Relaxed crystal structures

Co8Ge (I4/mmm), relaxed in PBEsol:
{"group": "I4/mmm", "cell": {"a": 7.4, "c": 3.49}, "sites": [["Co", "8h", 0.3286, 0.3286, 0], ["Co", "8i", 0.3393, 0, 0], ["Ge", "2a", 0, 0, 0]]}

Ag3Al4 (R-3m), relaxed in r2SCAN:
{"group": "R-3m", "cell": {"a": 2.934, "c": 46.369}, "sites": [["Ag", "3a", 0, 0, 0], ["Ag", "6c", 0, 0, 0.1411], ["Al", "6c", 0, 0, 0.2862], ["Al", "6c", 0, 0, 0.4282]]}

Ag3Al4 (C2/m), relaxed in r2SCAN:
{"group": "C2/m", "cell": {"a": 9.082, "b": 3.991, "c": 6.439, "beta": 97.17}, "sites": [["Ag", "2a", 0, 0, 0], ["Ag", "4i", 0.1424, 0, 0.4267], ["Al", "4i", 0.4265, 0, 0.2874], ["Al", "4i", 0.7129, 0, 0.1395]]}

TaMo7 (C2/m), relaxed in r2SCAN:
{"group": "C2/m", "cell": {"a": 5.492, "b": 8.956, "c": 5.484, "beta": 109.52}, "sites": [["Ta", "2a", 0, 0, 0], ["Mo", "2b", 0, 0.5, 0], ["Mo", "2c", 0, 0, 0.5], ["Mo", "2d", 0, 0.5, 0.5], ["Mo", "8j", 0.2519, 0.2518, 0.2508]]}
